Relaxed structures from a DFT study of gaseous Si(iBu)Cl3; name: trichloro(isobutyl)silane

They can include metastable forms and fragments. An ion may have rearranged or come apart. Learned potentials proposed many of the starting structures.

The neutral form of Si(iBu)Cl3 (4 C, 3 Cl, 9 H and 1 Si atoms, singlet), relaxed in ωB97X-D3(BJ):
17
pbc="F F F"
Si -1.628 1.507 -0.436
C 0.463 -0.211 1.508
C 0.696 -0.166 -0.004
C 1.439 -1.418 -0.481
C -0.615 0.003 -0.794
H 1.41 -0.386 2.042
H 0.038 0.731 1.888
H -0.233 -1.024 1.776
H 1.33 0.71 -0.224
H 1.633 -1.382 -1.565
H 0.848 -2.326 -0.274
H 2.408 -1.522 0.033
H -1.275 -0.87 -0.641
H -0.4 0.039 -1.876
Cl -2.802 1.291 1.215
Cl -2.868 1.884 -2.009
Cl -0.444 3.141 -0.157

The cation of Si(iBu)Cl3 (4 C, 3 Cl, 9 H and 1 Si atoms, charge +1, doublet), relaxed in ωB97X-D3(BJ):
17
pbc="F F F"
Si -0.47 1.842 1.125
C -0.993 -0.876 -1.184
C 0.154 -0.783 -0.19
C 1.515 -0.504 -0.807
C -0.132 -0.193 1.144
H -0.794 -1.671 -1.917
H -1.955 -1.084 -0.695
H -1.077 0.067 -1.748
H 0.236 -1.823 0.29
H 1.778 -1.299 -1.52
H 2.312 -0.434 -0.052
H 1.483 0.439 -1.377
H 0.705 -0.187 1.863
H -1.094 -0.473 1.606
Cl -0.751 2.193 3.063
Cl 1.179 2.67 0.386
Cl -2.096 2.117 0.014

The anion of Si(iBu)Cl3 (4 C, 3 Cl, 9 H and 1 Si atoms, charge -1, doublet), relaxed in ωB97X-D3(BJ):
17
pbc="F F F"
Si 1.243 0.58 1.865
C -0.894 0.157 -1.817
C 0.037 -0.228 -0.662
C -0.326 -1.611 -0.113
C 0.03 0.849 0.433
H -1.94 0.228 -1.468
H -0.617 1.136 -2.243
H -0.861 -0.59 -2.631
H 1.066 -0.282 -1.061
H -0.32 -2.37 -0.915
H 0.38 -1.931 0.669
H -1.33 -1.6 0.347
H 0.303 1.823 -0.008
H -0.98 0.95 0.866
Cl 3.132 0.842 0.602
Cl 1.284 2.473 2.821
Cl -0.207 -0.427 3.314
